Relaxed structures: P-4m2 AlInP2(100) [zincblende (110)] on Fm-3m CrN(100)

3 cells of AlInP2(100) on 4 of CrN(100), with [001] along [01-1]; the film is strained by +1.4% and −0.5% in the plane and −0.4% along its normal. The learned potential PET-MAD placed the film on the substrate, for up to three pairs of terminations. DFT then relaxed up to 6 Å on each side of the interface, with the rest of the substrate held and the rest of the film rigid, and the same atoms of each slab alone.

The interface (15 Al, 88 Cr, 15 In, 88 N and 30 P atoms), relaxed in r2SCAN+rVV10:
236
Lattice="0 5.7655 0 -11.9412 0 0 0 0 56" pbc="T T F"
N -10.449 0.397 7.107
N -7.463 0.397 7.107
N -4.478 0.397 7.107
N -1.493 0.397 7.107
Cr -8.956 1.839 7.107
Cr -5.971 1.839 7.107
Cr -2.985 1.839 7.107
Cr 0 1.839 7.107
N -10.449 3.28 7.107
N -7.463 3.28 7.107
N -4.478 3.28 7.107
N -1.493 3.28 7.107
Cr -8.956 4.721 7.107
Cr -5.971 4.721 7.107
Cr -2.985 4.721 7.107
Cr 0 4.721 7.107
Cr -10.449 0.502 9.179
Cr -7.463 0.502 9.179
Cr -4.478 0.502 9.179
Cr -1.493 0.502 9.179
N -8.956 1.943 9.179
N -5.971 1.943 9.179
N -2.985 1.943 9.179
N 0 1.943 9.179
Cr -10.449 3.385 9.179
Cr -7.463 3.385 9.179
Cr -4.478 3.385 9.179
Cr -1.493 3.385 9.179
N -8.956 4.826 9.179
N -5.971 4.826 9.179
N -2.985 4.826 9.179
N 0 4.826 9.179
N -10.449 0.606 11.251
N -7.463 0.606 11.251
N -4.478 0.606 11.251
N -1.493 0.606 11.251
Cr -8.956 2.048 11.251
Cr -5.971 2.048 11.251
Cr -2.985 2.048 11.251
Cr 0 2.048 11.251
N -10.449 3.489 11.251
N -7.463 3.489 11.251
N -4.478 3.489 11.251
N -1.493 3.489 11.251
Cr -8.956 4.93 11.251
Cr -5.971 4.93 11.251
Cr -2.985 4.93 11.251
Cr 0 4.93 11.251
Cr -10.449 0.711 13.324
Cr -7.463 0.711 13.324
Cr -4.478 0.711 13.324
Cr -1.493 0.711 13.324
N -8.956 2.152 13.324
N -5.971 2.152 13.324
N -2.985 2.152 13.324
N 0 2.152 13.324
Cr -10.449 3.593 13.324
Cr -7.463 3.593 13.324
Cr -4.478 3.593 13.324
Cr -1.493 3.593 13.324
N -8.956 5.035 13.324
N -5.971 5.035 13.324
N -2.985 5.035 13.324
N 0 5.035 13.324
N -10.449 0.815 15.396
N -7.463 0.815 15.396
N -4.478 0.815 15.396
N -1.493 0.815 15.396
Cr -8.956 2.256 15.396
Cr -5.971 2.256 15.396
Cr -2.985 2.256 15.396
Cr 0 2.256 15.396
N -10.449 3.698 15.396
N -7.463 3.698 15.396
N -4.478 3.698 15.396
N -1.493 3.698 15.396
Cr -8.956 5.139 15.396
Cr -5.971 5.139 15.396
Cr -2.985 5.139 15.396
Cr 0 5.139 15.396
Cr -10.449 0.919 17.468
Cr -7.463 0.919 17.468
Cr -4.478 0.919 17.468
Cr -1.493 0.919 17.468
N -8.956 2.361 17.468
N -5.971 2.361 17.468
N -2.985 2.361 17.468
N 0 2.361 17.468
Cr -10.449 3.802 17.468
Cr -7.463 3.802 17.468
Cr -4.478 3.802 17.468
Cr -1.493 3.802 17.468
N -8.956 5.244 17.468
N -5.971 5.244 17.468
N -2.985 5.244 17.468
N 0 5.244 17.468
N -10.449 1.024 19.541
N -7.463 1.024 19.541
N -4.478 1.024 19.541
N -1.493 1.024 19.541
Cr -8.956 2.465 19.541
Cr -5.971 2.465 19.541
Cr -2.985 2.465 19.541
Cr 0 2.465 19.541
N -10.449 3.906 19.541
N -7.463 3.906 19.541
N -4.478 3.906 19.541
N -1.493 3.906 19.541
Cr -8.956 5.348 19.541
Cr -5.971 5.348 19.541
Cr -2.985 5.348 19.541
Cr 0 5.348 19.541
Cr -10.449 1.128 21.613
Cr -7.463 1.128 21.613
Cr -4.478 1.128 21.613
Cr -1.493 1.128 21.613
N -8.956 2.57 21.613
N -5.971 2.57 21.613
N -2.985 2.57 21.613
N 0 2.57 21.613
Cr -10.449 4.011 21.613
Cr -7.463 4.011 21.613
Cr -4.478 4.011 21.613
Cr -1.493 4.011 21.613
N -8.956 5.452 21.613
N -5.971 5.452 21.613
N -2.985 5.452 21.613
N 0 5.452 21.613
N -10.449 1.233 23.626
N -7.459 1.233 23.648
N -10.45 4.116 23.637
Cr -8.954 5.559 23.65
N -4.476 1.233 23.669
N -1.498 1.234 23.659
Cr -8.952 2.675 23.662
Cr -5.965 2.669 23.697
Cr -2.987 2.669 23.704
Cr -0.006 2.67 23.679
N -7.457 4.117 23.677
N -4.476 4.118 23.719
N -1.498 4.116 23.708
Cr -5.966 5.564 23.674
Cr -2.987 5.567 23.682
Cr -0.005 5.564 23.657
Cr -10.452 1.359 25.685
Cr -7.455 1.362 25.724
N -8.949 2.776 25.732
N -0.007 2.786 25.745
Cr -10.451 4.236 25.701
N -8.952 5.648 25.728
N -0.009 5.653 25.739
Cr -4.476 1.378 25.786
Cr -1.496 1.374 25.761
N -5.967 2.793 25.77
N -2.985 2.797 25.785
Cr -7.465 4.234 25.75
Cr -4.478 4.233 25.789
Cr -1.487 4.235 25.773
N -5.965 5.649 25.79
N -2.986 5.648 25.815
N -10.428 1.418 27.644
Cr -11.914 0.037 27.692
Cr -8.962 0.027 27.694
N -7.503 1.428 27.717
Cr -9.005 2.854 27.741
N -10.444 4.345 27.686
Cr -5.994 0.05 27.755
Cr -2.975 0.061 27.786
N -4.488 1.45 27.785
N -1.456 1.44 27.757
Cr -11.847 2.837 27.831
N -7.499 4.338 27.833
Cr -6.047 2.832 27.899
Cr -2.951 2.823 27.924
N -4.494 4.374 28.009
N -1.439 4.361 27.965
P -10.719 2.869 30.2
P -6.592 2.801 30.332
In -4.642 4.336 30.342
In -0.854 4.314 30.313
P -2.753 2.743 30.376
In -8.599 4.264 30.357
P -8.684 0.274 32.149
P -4.692 0.227 32.243
P -0.727 0.251 32.18
Al -10.697 1.578 32.16
Al -6.654 1.53 32.263
Al -2.723 1.516 32.321
P -10.664 2.83 34.201
P -6.714 2.849 34.236
In -8.698 4.437 34.168
In -4.711 4.389 34.211
In -0.694 4.422 34.179
P -2.695 2.865 34.259
P -8.68 0.209 36.202
P -4.699 0.209 36.202
P -0.719 0.209 36.202
Al -10.67 1.524 36.202
Al -6.689 1.524 36.202
Al -2.709 1.524 36.202
P -10.67 2.837 38.194
P -6.69 2.837 38.194
P -2.709 2.837 38.194
In -8.68 4.407 38.194
In -4.699 4.407 38.194
In -0.719 4.407 38.194
P -8.68 0.209 40.187
P -4.699 0.209 40.187
P -0.719 0.209 40.187
Al -10.67 1.524 40.186
Al -6.689 1.524 40.186
Al -2.709 1.524 40.186
P -10.67 2.837 42.178
P -6.69 2.837 42.178
P -2.709 2.837 42.178
In -8.68 4.407 42.178
In -4.699 4.407 42.178
In -0.719 4.407 42.178
Al -10.668 1.508 44.141
Al -6.688 1.508 44.141
Al -2.708 1.508 44.141
P -8.678 0.186 44.198
P -4.698 0.186 44.198
P -0.718 0.186 44.198
P -10.669 2.861 46.11
P -6.689 2.861 46.11
P -2.709 2.861 46.11
In -8.678 4.425 46.275
In -4.697 4.425 46.275
In -0.717 4.425 46.275
Al -10.672 1.151 47.709
Al -6.692 1.151 47.709
Al -2.711 1.151 47.709
P -8.682 0.113 48.382
P -4.702 0.113 48.382
P -0.722 0.113 48.382

The strained slab of P-4m2 AlInP2(100) [zincblende (110)] alone (15 Al, 15 In and 30 P atoms), relaxed in r2SCAN+rVV10:
60
Lattice="0 5.7655 0 -11.9412 0 0 0 0 32" pbc="T T F"
P -10.628 2.931 6.848
P -6.647 2.931 6.848
P -2.667 2.931 6.848
In -8.638 4.281 7.421
In -4.657 4.281 7.421
In -0.677 4.281 7.421
Al -10.626 1.801 8.924
Al -6.645 1.802 8.923
Al -2.665 1.802 8.923
P -8.636 0.48 8.967
P -4.655 0.48 8.968
P -0.675 0.48 8.968
P -10.625 3.091 10.965
P -6.645 3.091 10.965
P -2.664 3.091 10.965
In -8.635 4.672 10.992
In -4.654 4.672 10.992
In -0.674 4.672 10.992
P -8.635 0.487 12.967
P -4.655 0.487 12.967
P -0.675 0.487 12.967
Al -10.626 1.802 12.967
Al -6.645 1.802 12.967
Al -2.665 1.802 12.967
P -10.626 3.115 14.959
P -6.645 3.115 14.959
P -2.665 3.115 14.959
In -8.635 4.685 14.959
In -4.655 4.685 14.959
In -0.674 4.685 14.959
P -8.635 0.487 16.951
P -4.655 0.487 16.951
P -0.675 0.487 16.951
Al -10.626 1.802 16.951
Al -6.645 1.802 16.951
Al -2.665 1.802 16.951
P -10.626 3.115 18.943
P -6.645 3.115 18.943
P -2.665 3.115 18.943
In -8.635 4.685 18.944
In -4.655 4.685 18.944
In -0.674 4.685 18.944
Al -10.624 1.786 20.906
Al -6.644 1.786 20.906
Al -2.663 1.786 20.906
P -8.634 0.464 20.963
P -4.654 0.464 20.963
P -0.673 0.464 20.963
P -10.625 3.139 22.875
P -6.645 3.139 22.875
P -2.664 3.139 22.875
In -8.633 4.703 23.04
In -4.653 4.703 23.04
In -0.673 4.703 23.04
Al -10.628 1.429 24.473
Al -6.647 1.429 24.473
Al -2.667 1.429 24.473
P -8.638 0.391 25.147
P -4.658 0.391 25.147
P -0.677 0.391 25.147

The strained slab of P-4m2 AlInP2(100) [zincblende (110)] alone (15 Al, 15 In and 30 P atoms), relaxed in r2SCAN+rVV10:
60
Lattice="0 5.7655 0 -11.9412 0 0 0 0 32" pbc="T T F"
P -11.873 3.022 6.855
P -7.893 3.023 6.854
P -3.912 3.021 6.854
Al -9.882 4.059 7.527
Al -5.901 4.058 7.528
Al -1.921 4.058 7.528
In -11.868 1.565 8.961
In -7.888 1.566 8.96
In -3.907 1.566 8.96
P -9.88 0.002 9.127
P -5.899 0.003 9.126
P -1.919 0.003 9.127
P -11.869 3.092 11.037
P -7.889 3.093 11.038
P -3.907 3.093 11.037
Al -9.878 4.414 11.093
Al -5.898 4.413 11.093
Al -1.917 4.413 11.093
In -11.87 1.549 13.056
In -7.889 1.549 13.056
In -3.909 1.549 13.056
P -9.88 5.744 13.056
P -5.899 5.744 13.056
P -1.919 5.744 13.056
P -11.87 3.117 15.048
P -7.89 3.117 15.048
P -3.909 3.117 15.048
Al -9.88 4.431 15.048
Al -5.899 4.431 15.048
Al -1.919 4.431 15.048
In -11.87 1.549 17.04
In -7.889 1.549 17.04
In -3.909 1.549 17.04
P -9.88 5.744 17.04
P -5.899 5.744 17.04
P -1.919 5.744 17.04
P -11.87 3.117 19.032
P -7.89 3.117 19.032
P -3.909 3.117 19.032
Al -9.88 4.431 19.032
Al -5.899 4.431 19.032
Al -1.919 4.431 19.032
In -11.867 1.531 20.991
In -7.887 1.531 20.991
In -3.906 1.531 20.991
P -9.878 5.711 21.038
P -5.898 5.711 21.038
P -1.917 5.711 21.038
P -11.87 3.095 23.026
P -7.89 3.095 23.026
P -3.909 3.095 23.026
Al -9.879 4.407 23.072
Al -5.898 4.407 23.072
Al -1.918 4.407 23.072
In -11.876 1.124 24.559
In -7.895 1.124 24.559
In -3.915 1.124 24.559
P -9.884 5.551 25.146
P -5.904 5.551 25.146
P -1.924 5.551 25.146
